Relaxed point defects in Sc3IrO6 (R-3)

Each is one defect in a periodic cell, named by the atoms that it adds and removes. Nearby atoms may have rearranged, and its site needn't be the most stable one. Unless it was free, the lattice is the bulk crystal's, which may come from another functional.

One interstitial F atom (FIr8O48Sc24, charge -1), loosely relaxed in HSE06:
81
Lattice="0 0 -10.3668 -8.8506 5.1099 -3.4556 8.8506 5.1099 -3.4556" pbc="T T T"
Ir -4.357 7.699 -15.547
Sc -1.253 8.626 -15.157
O 2.534 7.894 -14.528
Ir 0 5.137 -13.792
O 3.691 4.214 -13.124
O -5.233 4.263 -13.111
O -1.061 8.71 -13.006
O 7.2 5.316 -12.822
O -1.545 5.32 -12.451
Sc -3.671 5.62 -12.453
Sc 5.224 5.629 -12.535
Sc 2.253 8.025 -12.475
O 0.581 3.711 -12.44
O 0.956 6.346 -12.449
Ir -4.487 2.599 -12.091
Sc -1.386 3.396 -11.679
Sc -6.84 4.823 -11.701
Sc 2.183 4.807 -11.69
O -5.436 6.438 -11.663
O 3.483 6.46 -11.695
Sc -0.811 7.131 -11.66
O -2.924 7.437 -11.679
O 2.7 2.784 -11.104
O 5.567 4.08 -11.072
O -3.402 4.041 -11.041
O 0.766 8.545 -11.018
O -1.076 3.562 -9.654
O 1.802 4.919 -9.667
O -0.746 6.691 -9.64
O -7.009 4.949 -9.55
O 1.003 1.332 -9.371
Sc 2.262 2.884 -9.08
Sc -3.031 4.233 -8.997
Sc 5.821 4.259 -9.02
O -3.833 6.224 -8.996
O 5.016 6.222 -8.992
O 2.921 7.863 -8.985
Sc 0.822 8.136 -9.018
Ir -0.006 5.036 -8.635
O -0.963 8.971 -8.363
Sc -0.755 1.887 -8.245
O -2.857 2.296 -8.208
O -4.977 3.972 -8.221
O 3.852 3.976 -8.239
Sc 3.07 5.928 -8.234
Sc -5.767 5.955 -8.203
Sc -2.247 7.324 -8.224
F 0.004 0.003 -7.661
O 0.749 3.361 -7.615
O -1.798 5.256 -7.585
O 7.015 5.286 -7.563
O 1.061 6.492 -7.648
Ir -4.402 2.544 -6.881
Ir 4.403 2.544 -6.882
O -5.421 6.231 -6.183
O 3.358 6.203 -6.211
O -2.543 7.512 -6.199
O -0.779 1.677 -6.096
O 0.647 8.688 -5.914
Sc 0.777 3.051 -5.563
Sc 6.634 5.442 -5.562
Sc 1.365 6.821 -5.625
O 2.88 2.767 -5.536
O -3.472 3.791 -5.541
O 5.348 3.761 -5.531
Sc -2.149 5.482 -5.541
Ir 0 0.002 -5.077
O -7.287 4.903 -4.91
O -0.951 3.925 -4.764
Sc -5.217 4.615 -4.769
Sc 3.598 4.6 -4.779
O 1.515 4.899 -4.785
O -0.558 6.6 -4.753
Sc -2.272 2.25 -4.749
O 5.091 6.059 -4.192
O 1.069 1.505 -4.108
O -3.652 6.038 -4.129
O -2.684 2.413 -2.728
Sc 1.394 1.756 -2.107
O -0.602 1.461 -1.453
Ir -0.003 0.003 -0.185

One interstitial F atom (FIr8O48Sc24, atomic moments summing to 0.9 μB), loosely relaxed in HSE06:
81
Lattice="0 0 -10.3668 -8.8506 5.1099 -3.4556 8.8506 5.1099 -3.4556" pbc="T T T"
Ir -4.357 7.698 -15.548
Sc -1.278 8.593 -15.12
F -0.014 10.206 -14.576
O 2.521 7.908 -14.546
Ir 0.001 5.142 -13.795
O 3.687 4.209 -13.127
O -5.239 4.262 -13.109
O -1.069 8.709 -13.001
O 7.241 5.319 -12.876
O 0.574 3.698 -12.452
O -1.544 5.314 -12.452
Sc -3.672 5.621 -12.451
Sc 5.207 5.629 -12.542
O 0.959 6.345 -12.45
Sc 2.252 8.023 -12.482
Ir -4.485 2.6 -12.092
Sc -1.392 3.406 -11.674
Sc -6.82 4.838 -11.668
Sc 2.181 4.814 -11.693
O -5.446 6.443 -11.662
O 3.488 6.459 -11.703
Sc -0.814 7.126 -11.666
O -2.928 7.434 -11.682
O 2.694 2.785 -11.104
O 5.587 4.088 -11.094
O -3.401 4.041 -11.04
O 0.768 8.539 -11.03
O -1.073 3.557 -9.652
O 1.8 4.926 -9.671
O -0.745 6.695 -9.64
O -7.014 4.952 -9.549
O 0.988 1.312 -9.366
Sc 2.26 2.895 -9.084
Sc 0.822 8.105 -9.056
Sc -3.033 4.23 -8.995
Sc 5.815 4.261 -9.021
O -3.833 6.223 -8.997
O 5.015 6.222 -8.993
O 2.914 7.881 -8.991
Ir -0.006 5.037 -8.636
O -0.952 8.976 -8.362
Sc -0.748 1.916 -8.205
O -2.849 2.275 -8.208
O -4.976 3.971 -8.228
O 3.847 3.974 -8.243
Sc 3.076 5.93 -8.24
Sc -5.764 5.952 -8.207
Sc -2.252 7.31 -8.222
O 0.748 3.359 -7.617
O -1.797 5.251 -7.583
O 7.01 5.283 -7.572
O 1.062 6.499 -7.648
Ir -0.001 10.217 -7.096
Ir -4.401 2.543 -6.884
Ir 4.399 2.543 -6.88
O -5.436 6.224 -6.171
O 3.364 6.204 -6.216
O -2.542 7.512 -6.197
O -0.771 1.677 -6.088
O 0.628 8.731 -5.967
Sc 0.78 3.054 -5.56
Sc 6.611 5.431 -5.595
Sc 1.379 6.814 -5.634
O 2.879 2.769 -5.528
O -3.473 3.791 -5.541
O 5.355 3.76 -5.532
Sc -2.146 5.476 -5.542
Ir -0.001 0 -5.067
O -7.322 4.908 -4.871
Sc -2.271 2.25 -4.75
O -0.952 3.927 -4.767
Sc -5.202 4.616 -4.762
Sc 3.595 4.598 -4.782
O 1.514 4.912 -4.793
O -0.542 6.616 -4.753
O 5.102 6.057 -4.19
O 1.07 1.502 -4.109
O -3.647 6.04 -4.128
O -2.668 2.401 -2.716
Sc 1.415 1.779 -2.133
O -0.587 1.423 -1.414

One interstitial F atom (FIr8O48Sc24, charge +1), loosely relaxed in HSE06:
81
Lattice="0 0 -10.3668 -8.8506 5.1099 -3.4556 8.8506 5.1099 -3.4556" pbc="T T T"
O 0.565 8.836 -15.921
Sc -1.387 8.55 -15.165
O 2.619 7.862 -14.55
O -5.179 4.22 -13.121
O 3.669 4.22 -13.13
O -0.984 8.865 -13.096
O 0.598 3.653 -12.577
O -1.564 5.308 -12.56
O 7.255 5.323 -12.572
Sc 2.261 7.939 -12.556
Sc -3.659 5.631 -12.517
Sc 5.194 5.632 -12.505
O 0.924 6.29 -12.502
Ir 4.444 2.597 -12.084
Ir 0.004 10.186 -11.962
Sc -1.356 3.4 -11.781
Sc -6.689 4.808 -11.693
Sc 2.149 4.756 -11.718
O 3.451 6.444 -11.712
O -5.401 6.46 -11.702
Sc -0.876 7.084 -11.716
O -2.94 7.469 -11.712
O 0.606 8.469 -11.206
O 2.612 2.708 -11.086
O -3.365 4.037 -11.117
O 5.498 4.075 -11.037
Ir -0.01 0.014 -10.374
O -1.033 3.673 -9.753
O 1.796 4.931 -9.684
O -0.723 6.765 -9.706
O -7.127 4.927 -9.648
Sc 2.245 2.891 -9.073
Sc -3.043 4.291 -9.108
O -3.803 6.245 -9.067
O 2.891 7.914 -9.091
Sc 0.84 8.282 -9.093
O 0.94 1.223 -9.034
Sc 5.721 4.312 -9.024
O 5.007 6.284 -8.978
Ir -0.009 5.132 -8.673
Sc -0.853 2.061 -8.463
O -4.978 3.941 -8.35
O -2.9 2.372 -8.322
Sc 3.039 5.997 -8.268
Sc -2.227 7.357 -8.266
O -0.924 9.028 -8.305
O 3.795 4.009 -8.239
Sc -5.708 5.874 -8.222
O -1.813 5.322 -7.665
O 1.026 6.65 -7.673
O 0.653 3.421 -7.641
O 7.033 5.187 -7.593
O -7.415 5.411 -7.18
Ir -4.41 2.563 -6.941
Ir 4.382 2.567 -6.896
F -1.179 1.272 -6.541
O 3.352 6.216 -6.241
O -5.396 6.253 -6.198
O -2.617 7.565 -6.239
Sc 0.841 3.298 -5.654
O -3.47 3.789 -5.596
O 5.356 3.778 -5.562
Sc 6.661 5.442 -5.571
Sc -2.218 5.509 -5.642
Sc 1.356 6.899 -5.642
O 2.83 2.728 -5.486
O -0.981 4.026 -4.985
Sc -2.203 2.281 -4.752
Sc -5.203 4.62 -4.784
Sc 3.641 4.624 -4.784
O 1.551 4.999 -4.822
O -0.596 6.6 -4.808
O -7.247 4.905 -4.647
O -0.065 1.823 -4.517
O -3.673 6.048 -4.161
O 5.156 6.03 -4.176
Ir -0.017 5.123 -3.522
O -2.64 2.384 -2.784
Sc 1.361 1.652 -2.156
Ir -4.435 2.568 -1.754
O -0.584 1.435 -1.367
